Relaxed crystal structures

LuCuGe (P63/mmc), no spin, relaxed in r2SCAN:
{"group": "P6_3/mmc", "cell": {"a": 4.148, "c": 7.224}, "sites": [["Lu", "2a", 0, 0, 0], ["Cu", "2c", "1/3", "2/3", 0.25], ["Ge", "2d", "1/3", "2/3", 0.75]]}

LuCuSi (P63mc), relaxed in r2SCAN:
{"group": "P6_3mc", "cell": {"a": 4.111, "c": 7.008}, "sites": [["Lu", "2a", 0, 0, 0], ["Cu", "2b", "1/3", "2/3", 0.2188], ["Si", "2b", "1/3", "2/3", 0.7712]]}

YAuSi (P63/mmc), relaxed in r2SCAN:
{"group": "P6_3/mmc", "cell": {"a": 4.247, "c": 7.947}, "sites": [["Y", "2a", 0, 0, 0], ["Au", "2c", "1/3", "2/3", 0.25], ["Si", "2d", "1/3", "2/3", 0.75]]}

LuAuSi (P63mc), no spin, relaxed in r2SCAN:
{"group": "P6_3mc", "cell": {"a": 4.297, "c": 7.192}, "sites": [["Lu", "2a", 0, 0, 0], ["Au", "2b", "1/3", "2/3", 0.2162], ["Si", "2b", "1/3", "2/3", 0.7895]]}

YAuGe (P63mc), relaxed in r2SCAN:
{"group": "P6_3mc", "cell": {"a": 4.422, "c": 7.414}, "sites": [["Y", "2a", 0, 0, 0], ["Au", "2b", "1/3", "2/3", 0.2164], ["Ge", "2b", "1/3", "2/3", 0.7914]]}

LuCuSi (P-6m2), relaxed in r2SCAN:
{"group": "P-6m2", "cell": {"a": 4.04, "c": 3.674}, "sites": [["Lu", "1b", 0, 0, 0.5], ["Cu", "1c", "1/3", "2/3", 0], ["Si", "1e", "2/3", "1/3", 0]]}

LuAuSi (P-6m2), relaxed in r2SCAN:
{"group": "P-6m2", "cell": {"a": 4.282, "c": 7.175}, "sites": [["Lu", "1a", 0, 0, 0], ["Lu", "1b", 0, 0, 0.5], ["Au", "2h", "1/3", "2/3", 0.2819], ["Si", "2i", "2/3", "1/3", 0.2118]]}
